Relaxed structures from a DFT study of these cases:
- Cu in place of one Al atom in the top plane of the Al/Rh-terminated RhAl(110) surface
- Cu in place of one Al atom 2.2 Å below the Al/Rh-terminated RhAl(110) surface
- Cu in place of one Al atom 4.3 Å below the Al/Rh-terminated RhAl(110) surface

They can include metastable forms, forms that only their symmetry keeps from distorting, and reference structures, such as a clean host or a free molecule. Many lattices were held, and may come from another functional. Learned potentials proposed many of the starting structures, and made any amorphous part.

A slab (35 Al, 1 Cu and 36 Rh atoms), relaxed in rev-vdW-DF2 with the first 24 atoms held:
72
Lattice="8.9631 0 0 -2.9877 8.4505 0 0 0 24.1" pbc="T T F"
Rh 4.482 0 5.5
Al 1.992 0.704 5.5
Rh -0.498 1.408 5.5
Al 5.975 2.113 5.5
Rh 3.486 2.817 5.5
Al 0.996 3.521 5.5
Rh -1.494 4.225 5.5
Al 4.979 4.929 5.5
Rh 2.49 5.634 5.5
Al 0 6.338 5.5
Rh -2.49 7.042 5.5
Al 3.984 7.746 5.5
Al 0 0 7.613
Rh 6.473 0.704 7.613
Al 3.984 1.408 7.613
Rh 1.494 2.113 7.613
Al -0.996 2.817 7.613
Rh 5.477 3.521 7.613
Al 2.988 4.225 7.613
Rh 0.498 4.929 7.613
Al -1.992 5.634 7.613
Rh 4.482 6.338 7.613
Al 1.992 7.042 7.613
Rh -0.498 7.746 7.613
Rh 4.482 0 9.719
Al 1.992 0.704 9.712
Rh -0.498 1.408 9.714
Al 5.975 2.113 9.712
Rh 3.485 2.817 9.719
Al 0.997 3.522 9.714
Rh -1.493 4.225 9.715
Al 4.978 4.929 9.714
Rh 2.49 5.634 9.724
Al 0.001 6.338 9.714
Rh -2.49 7.042 9.715
Al 3.982 7.746 9.714
Rh 6.477 0.707 11.814
Al 3.984 1.408 11.839
Rh 1.491 2.11 11.814
Al -0.994 2.818 11.836
Rh 5.484 3.522 11.814
Rh 0.499 4.93 11.817
Al -1.991 5.634 11.836
Rh 4.481 6.337 11.817
Rh -0.504 7.745 11.814
Al 5.974 8.449 11.836
Al 2.991 4.22 11.855
Al 1.99 7.047 11.855
Rh 4.479 0.004 13.898
Rh -0.497 1.408 13.884
Rh 3.49 2.812 13.898
Rh -1.481 4.231 13.894
Rh 2.49 5.634 13.909
Rh 6.462 7.036 13.894
Al 2.003 0.706 13.969
Al 5.965 2.11 13.969
Al 1.002 3.522 13.965
Al 4.979 4.927 13.967
Al 0.001 6.34 13.967
Al 3.979 7.746 13.966
Rh 6.52 0.722 15.947
Rh 1.449 2.095 15.947
Rh 5.535 3.542 15.947
Rh -0.553 7.725 15.947
Rh 0.525 4.942 15.969
Rh 4.457 6.325 15.969
Cu 3.985 1.408 16.145
Al -0.968 2.832 16.122
Al 3.014 4.153 16.119
Al -1.99 5.634 16.135
Al 1.968 7.114 16.119
Al 5.95 8.435 16.121

A slab (35 Al, 1 Cu and 36 Rh atoms), relaxed in rev-vdW-DF2 with the first 24 atoms held:
72
Lattice="8.9631 0 0 -2.9877 8.4505 0 0 0 24.1" pbc="T T F"
Rh 4.482 0 5.5
Al 1.992 0.704 5.5
Rh -0.498 1.408 5.5
Al 5.975 2.113 5.5
Rh 3.486 2.817 5.5
Al 0.996 3.521 5.5
Rh -1.494 4.225 5.5
Al 4.979 4.929 5.5
Rh 2.49 5.634 5.5
Al 0 6.338 5.5
Rh -2.49 7.042 5.5
Al 3.984 7.746 5.5
Al 0 0 7.613
Rh 6.473 0.704 7.613
Al 3.984 1.408 7.613
Rh 1.494 2.113 7.613
Al -0.996 2.817 7.613
Rh 5.477 3.521 7.613
Al 2.988 4.225 7.613
Rh 0.498 4.929 7.613
Al -1.992 5.634 7.613
Rh 4.482 6.338 7.613
Al 1.992 7.042 7.613
Rh -0.498 7.746 7.613
Rh 4.488 0 9.714
Al 1.993 0.702 9.716
Rh -0.499 1.408 9.715
Al 5.975 2.113 9.713
Rh 3.486 2.817 9.715
Al 0.995 3.523 9.715
Rh 7.463 4.225 9.714
Al 4.981 4.931 9.715
Rh 2.494 5.637 9.713
Al 0 6.338 9.716
Rh 6.469 7.038 9.713
Al 3.982 7.745 9.715
Al 0.001 0 11.838
Rh 6.475 0.703 11.814
Al 3.984 1.409 11.838
Rh 1.494 2.113 11.817
Al 7.966 2.816 11.838
Rh 5.475 3.522 11.814
Al 2.987 4.226 11.838
Rh 0.504 4.91 11.792
Rh 4.481 6.338 11.812
Rh -0.504 7.766 11.792
Al -1.966 5.644 11.865
Al 1.966 7.032 11.865
Rh 4.493 0.02 13.899
Rh -0.494 1.409 13.9
Rh 3.482 2.816 13.9
Rh 7.458 4.205 13.899
Rh 2.506 5.623 13.901
Cu 0 6.338 13.92
Rh 6.457 7.053 13.9
Al 2.002 0.681 13.955
Al 5.976 2.113 13.968
Al 0.986 3.544 13.955
Al 4.974 4.932 13.966
Al 3.99 7.744 13.966
Rh 6.483 0.707 15.969
Rh 1.494 2.113 15.958
Rh 5.469 3.519 15.969
Rh 0.505 4.907 15.962
Rh 4.482 6.338 15.973
Rh -0.504 7.769 15.962
Al 0.006 0 16.141
Al 3.983 1.405 16.138
Al -0.994 2.82 16.138
Al 2.982 4.225 16.141
Al -1.967 5.641 16.071
Al 1.968 7.035 16.071

A slab (35 Al, 1 Cu and 36 Rh atoms), relaxed in rev-vdW-DF2 with the first 24 atoms held:
72
Lattice="8.9631 0 0 -2.9877 8.4505 0 0 0 24.1" pbc="T T F"
Rh 4.482 0 5.5
Al 1.992 0.704 5.5
Rh -0.498 1.408 5.5
Al 5.975 2.113 5.5
Rh 3.486 2.817 5.5
Al 0.996 3.521 5.5
Rh -1.494 4.225 5.5
Al 4.979 4.929 5.5
Rh 2.49 5.634 5.5
Al 0 6.338 5.5
Rh -2.49 7.042 5.5
Al 3.984 7.746 5.5
Al 0 0 7.613
Rh 6.473 0.704 7.613
Al 3.984 1.408 7.613
Rh 1.494 2.113 7.613
Al -0.996 2.817 7.613
Rh 5.477 3.521 7.613
Al 2.988 4.225 7.613
Rh 0.498 4.929 7.613
Al -1.992 5.634 7.613
Rh 4.482 6.338 7.613
Al 1.992 7.042 7.613
Rh -0.498 7.746 7.613
Rh 4.482 0 9.72
Al 1.991 0.705 9.716
Rh 8.461 1.41 9.708
Al 5.973 2.114 9.716
Rh 3.49 2.801 9.689
Al 1.022 3.531 9.745
Rh -1.494 4.225 9.703
Al 4.954 4.919 9.745
Rh 2.485 5.649 9.689
Al 0.002 6.337 9.716
Rh -2.486 7.041 9.708
Al 3.984 7.746 9.716
Al 0 0 11.836
Rh 6.468 0.702 11.817
Al 3.969 1.447 11.831
Rh 1.471 2.088 11.818
Al 7.961 2.818 11.836
Rh 5.506 3.515 11.819
Cu 2.988 4.225 11.818
Rh 0.47 4.935 11.819
Al -1.985 5.632 11.836
Rh 4.505 6.362 11.818
Al 2.007 7.003 11.831
Rh -0.492 7.748 11.817
Rh 4.482 0 13.883
Rh 8.458 1.409 13.904
Rh 3.49 2.801 13.917
Al 1.022 3.531 13.933
Rh -1.494 4.225 13.911
Al 4.954 4.919 13.933
Rh 2.486 5.65 13.917
Rh -2.482 7.041 13.904
Al 1.991 0.706 13.959
Al 5.972 2.114 13.961
Al 0.004 6.336 13.961
Al 3.985 7.744 13.959
Rh 6.471 0.702 15.959
Rh 1.481 2.114 15.959
Rh 5.482 3.53 15.963
Rh 0.494 4.921 15.963
Rh 4.496 6.337 15.959
Rh -0.494 7.749 15.959
Al 0.001 0 16.13
Al 3.981 1.414 16.104
Al 7.965 2.816 16.128
Al 2.988 4.225 16.115
Al -1.989 5.635 16.128
Al 1.995 7.036 16.104
